Relaxed point defects in Na3Ba9Rh2 (P-3m1)

Each is one defect in a periodic cell, named by the atoms that it adds and removes. Nearby atoms may have rearranged, and its site needn't be the most stable one. Unless it was free, the lattice is the bulk crystal's, which may come from another functional.

One Na vacancy (Ba36Na11Rh8, net moment 0.2 μB), relaxed in r2SCAN:
55
Lattice="0 0 10.8024 17.6137 0 0 -26.4206 15.2539 10.8024" pbc="T T T"
Rh -4.404 2.616 1.884
Rh 4.397 2.555 1.939
Ba 6.67 1.253 3.283
Ba -2.083 1.727 3.479
Na 8.809 5.082 3.646
Ba 2.482 1.217 3.69
Ba 11.282 1.271 3.651
Ba 4.604 4.892 3.663
Ba -1.786 6.134 6.834
Na -4.376 2.548 7.115
Na 4.46 2.508 7.157
Ba 8.703 2.691 7.219
Ba -10.746 6.507 7.257
Ba -6.523 6.186 7.398
Ba -4.242 10.158 7.402
Ba 0.244 2.496 7.529
Ba 2.364 6.16 7.543
Rh -8.8 5.082 8.909
Rh 0.034 5.056 8.913
Ba -2.461 3.946 10.549
Ba -0.257 7.757 10.571
Ba -10.888 11.386 10.609
Ba 4.216 0.117 10.674
Ba 6.375 3.924 10.666
Ba 10.794 3.577 10.843
Na -4.472 7.663 10.792
Ba -19.686 11.729 10.793
Na -17.602 15.241 10.795
Ba -8.711 7.56 10.907
Na 4.393 7.631 10.859
Ba -15.267 11.305 10.912
Ba -6.492 11.387 10.907
Ba -13.1 15.194 10.913
Na -8.818 15.252 10.861
Ba 1.906 3.979 11.267
Rh -0.056 10.132 12.666
Rh -8.846 10.2 12.699
Ba -4.582 5.11 14.149
Ba -11.077 9.045 14.23
Ba -2.33 9.102 14.151
Ba -8.937 12.699 14.23
Ba 1.84 8.559 14.306
Ba -17.456 12.505 14.397
Na -13.199 12.728 14.439
Na -4.422 12.717 14.419
Ba -6.856 9.021 14.519
Na 0.015 10.154 17.923
Na -8.827 10.169 17.97
Ba -13.319 10.325 17.987
Ba -20.041 13.987 17.956
Ba -11.21 14.009 17.997
Ba -6.628 13.652 18.07
Ba -15.438 13.966 18.282
Rh -13.231 12.704 19.712
Rh -4.404 12.69 19.7

One Ba vacancy (Ba35Na12Rh8), relaxed in r2SCAN:
55
Lattice="0 0 10.8024 17.6137 0 0 -26.4206 15.2539 10.8024" pbc="T T T"
Ba 4.381 0.011 0.018
Na 8.807 0 0.024
Rh 4.404 2.542 1.912
Rh -4.383 2.562 1.875
Ba 15.375 1.273 3.38
Ba 2.312 1.32 3.547
Ba 6.544 1.306 3.523
Ba 4.416 4.965 3.547
Ba 11.161 1.304 3.556
Ba -4.293 4.936 3.596
Na -8.762 5.087 3.693
Na 13.128 2.421 7.164
Na 4.355 2.57 7.181
Ba -0.171 2.827 7.241
Ba 1.87 6.361 7.241
Ba 8.813 2.645 7.316
Ba -10.889 6.316 7.277
Ba -6.578 6.241 7.383
Ba -4.291 10.203 7.383
Rh -8.791 5.087 8.932
Rh 0.248 4.942 9.099
Na -0.023 0.037 10.73
Ba 13.187 0.028 10.749
Ba -2.316 3.95 10.666
Na 4.359 7.628 10.73
Ba -0.176 7.658 10.666
Ba -15.448 11.446 10.749
Ba 2.19 3.82 10.781
Ba 6.585 3.827 10.82
Ba -8.814 7.634 10.796
Ba -11.024 11.45 10.773
Ba -6.615 11.443 10.796
Ba 10.918 3.794 10.93
Ba -19.844 11.529 10.93
Na -4.494 7.679 11.002
Rh -0.007 10.141 12.677
Rh -8.8 10.166 12.699
Na 0.066 5.047 14.242
Ba -15.432 8.929 14.183
Ba -10.92 8.951 14.29
Ba -8.808 12.609 14.29
Ba -2.018 8.877 14.398
Ba -6.699 8.952 14.354
Ba -17.566 12.563 14.358
Na -13.199 12.705 14.389
Na -4.383 12.672 14.495
Na -8.771 10.149 17.963
Na -17.55 10.302 17.966
Ba -13.229 10.274 18.034
Ba -11.109 13.946 18.034
Ba -19.901 13.926 18.118
Ba -15.324 13.932 18.065
Ba -6.511 13.899 18.08
Rh -13.221 12.718 19.675
Rh -4.397 12.697 19.734

One Rh vacancy (Ba36Na12Rh7, net moment 1.6 μB), relaxed in r2SCAN:
55
Lattice="0 0 10.8024 17.6137 0 0 -26.4206 15.2539 10.8024" pbc="T T T"
Na 0 0.049 0.052
Na 8.807 0 0.071
Rh -4.372 2.56 1.94
Rh 4.372 2.56 1.94
Ba 2.292 1.307 3.606
Ba 6.53 1.315 3.599
Ba 11.084 1.315 3.599
Ba 15.321 1.307 3.606
Ba -4.418 4.989 3.606
Ba 4.418 4.989 3.606
Na 8.807 5.068 3.708
Na 0 5.085 3.791
Na -4.355 2.57 7.222
Na 4.355 2.57 7.222
Na 0 10.114 7.222
Na -8.807 10.169 7.249
Ba 0 2.535 7.289
Ba 8.807 2.634 7.339
Ba -2.208 6.359 7.289
Ba 2.208 6.359 7.289
Ba -6.7 6.297 7.354
Ba 6.7 6.297 7.354
Ba -13.214 10.28 7.354
Ba -4.4 10.28 7.354
Rh 8.807 5.08 8.979
Ba 6.616 3.811 10.87
Ba 10.998 3.811 10.87
Ba -8.807 7.629 10.885
Na -4.361 7.603 10.855
Na 4.361 7.603 10.855
Ba -11.007 11.439 10.885
Ba -6.607 11.439 10.885
Ba -19.818 11.451 10.87
Ba -15.409 11.451 10.87
Ba -22.009 15.246 10.87
Ba -13.218 15.246 10.87
Ba -2.285 3.766 10.95
Ba 2.285 3.766 10.95
Ba 0 7.723 10.95
Rh 0 10.133 12.743
Rh -8.807 10.169 12.752
Ba -10.921 8.949 14.407
Ba -6.693 8.949 14.407
Ba -15.488 8.959 14.409
Ba -2.126 8.959 14.409
Ba -17.614 12.625 14.401
Ba -8.807 12.61 14.407
Na -22.003 12.72 14.511
Na -13.225 12.72 14.511
Ba -19.895 13.937 18.141
Ba -15.332 13.937 18.141
Ba -24.121 13.93 18.156
Ba -11.106 13.93 18.156
Rh -22.013 12.714 19.781
Rh -13.215 12.714 19.781
